Relaxed structures: Fm-3m NdSb(100) on P63/mmc Hf(0001)

5 cells of NdSb(100) on 12 of Hf(0001), with [001] along [11-20]; the film is strained by +3.6% and −0.3% in the plane and −0.1% along its normal. The learned potential PET-MAD placed the film on the substrate, for up to three pairs of terminations. DFT then relaxed up to 6 Å on each side of the interface, with the rest of the substrate held and the rest of the film rigid, and the same atoms of each slab alone.

The interface (60 Hf, 20 Nd and 20 Sb atoms), relaxed in r2SCAN+rVV10:
100
Lattice="6.3655 0 0 -3.1827 16.5379 0 0 0 35.84" pbc="T T F"
Hf 1.588 0.919 6.572
Hf 4.771 0.919 6.572
Hf -0.003 3.675 6.572
Hf 3.179 3.675 6.572
Hf 1.588 6.431 6.572
Hf 4.771 6.431 6.572
Hf -0.004 9.188 6.572
Hf 3.179 9.188 6.572
Hf -1.595 11.944 6.572
Hf 1.588 11.944 6.572
Hf -0.003 14.7 6.572
Hf 3.179 14.7 6.572
Hf -0.001 1.836 8.993
Hf 3.182 1.836 8.993
Hf 1.591 4.592 8.993
Hf 4.774 4.592 8.993
Hf -0.001 7.349 8.993
Hf 3.182 7.349 8.993
Hf -1.592 10.105 8.993
Hf 1.591 10.105 8.993
Hf -0.001 12.861 8.993
Hf 3.182 12.861 8.993
Hf -1.592 15.618 8.993
Hf 1.591 15.618 8.993
Hf 1.591 0.919 11.556
Hf 4.774 0.919 11.556
Hf 0 3.675 11.556
Hf 3.183 3.675 11.556
Hf 1.591 6.431 11.556
Hf 4.774 6.431 11.556
Hf 0 9.188 11.556
Hf 3.183 9.188 11.556
Hf -1.591 11.944 11.556
Hf 1.591 11.944 11.556
Hf 0 14.7 11.556
Hf 3.183 14.7 11.556
Hf -1.59 10.022 14.027
Hf 0.068 12.886 14.014
Hf 3.116 12.886 14.015
Hf -0.024 1.857 14.144
Hf 3.209 1.855 14.144
Hf 0.01 7.353 14.094
Hf 3.172 7.353 14.094
Hf 1.593 10.148 14.067
Hf -1.591 15.564 14.126
Hf 1.592 15.661 14.05
Hf 1.592 4.553 14.204
Hf 4.775 4.591 14.193
Hf -1.589 11.957 16.194
Hf 1.593 0.842 16.488
Hf 1.591 6.487 16.544
Hf 4.774 6.542 16.521
Hf 0.034 9.26 16.506
Hf 3.152 9.261 16.506
Hf 0.06 14.633 16.521
Hf 3.124 14.632 16.522
Hf 4.775 0.811 16.565
Hf 0.017 3.636 16.719
Hf 3.17 3.634 16.718
Hf 1.593 11.941 16.689
Sb -1.586 8.571 19.031
Sb 1.598 5.071 19.148
Sb -1.59 15.226 19.057
Sb 4.782 2.211 19.151
Nd -1.586 11.902 19.311
Nd 1.598 8.611 19.53
Sb 1.597 11.883 19.518
Nd 1.594 15.193 19.526
Nd 1.6 1.893 19.593
Nd 4.782 5.372 19.6
Nd -1.584 8.622 22.538
Sb -1.584 11.889 22.525
Nd -1.584 15.17 22.514
Sb 1.6 1.976 22.623
Nd 4.783 1.962 22.556
Nd 1.599 5.28 22.555
Sb 4.782 5.28 22.621
Sb 1.599 8.553 22.607
Nd 1.599 11.89 22.578
Sb 1.599 15.229 22.606
Nd 1.601 1.966 25.742
Sb 4.782 1.966 25.714
Sb 1.599 5.274 25.714
Nd 4.784 5.274 25.742
Sb -1.584 8.581 25.714
Nd 1.601 8.582 25.742
Nd -1.582 11.889 25.742
Sb 1.599 11.889 25.714
Sb -1.584 15.197 25.714
Nd 1.601 15.197 25.742
Nd 4.784 1.969 28.876
Nd 1.601 5.277 28.876
Nd -1.581 8.585 28.876
Nd 1.601 11.892 28.876
Nd -1.581 15.2 28.876
Sb 1.601 1.97 29.044
Sb 4.784 5.277 29.044
Sb 1.601 8.585 29.044
Sb -1.582 11.893 29.044
Sb 1.601 15.2 29.044

The strained slab of Fm-3m NdSb(100) alone (20 Nd and 20 Sb atoms), relaxed in r2SCAN+rVV10:
40
Lattice="6.3655 0 0 -3.1827 16.5379 0 0 0 23.04" pbc="T T F"
Sb 4.783 1.957 6.732
Sb 1.6 5.265 6.732
Sb -1.583 8.572 6.732
Sb 1.6 11.88 6.732
Sb -1.583 15.187 6.732
Nd 1.6 1.957 6.91
Nd 4.783 5.265 6.91
Nd 1.6 8.572 6.91
Nd -1.582 11.88 6.91
Nd 1.6 15.187 6.91
Sb 1.6 1.955 9.999
Nd 4.783 1.955 9.95
Nd 1.6 5.262 9.95
Sb 4.783 5.263 9.999
Nd -1.583 8.57 9.95
Sb 1.6 8.57 9.999
Sb -1.583 11.878 9.999
Nd 1.6 11.878 9.95
Nd -1.583 15.185 9.95
Sb 1.6 15.185 9.999
Sb 4.781 1.952 13.137
Sb 1.598 5.259 13.137
Sb -1.584 8.567 13.137
Sb 1.598 11.874 13.137
Sb -1.584 15.182 13.137
Nd 1.601 1.952 13.164
Nd 4.783 5.259 13.164
Nd 1.601 8.567 13.164
Nd -1.582 11.874 13.164
Nd 1.601 15.182 13.164
Nd 4.784 1.955 16.299
Nd 1.601 5.262 16.299
Nd -1.581 8.57 16.299
Nd 1.601 11.878 16.299
Nd -1.581 15.185 16.299
Sb 1.601 1.955 16.466
Sb 4.784 5.263 16.466
Sb 1.601 8.57 16.466
Sb -1.582 11.878 16.466
Sb 1.601 15.186 16.466
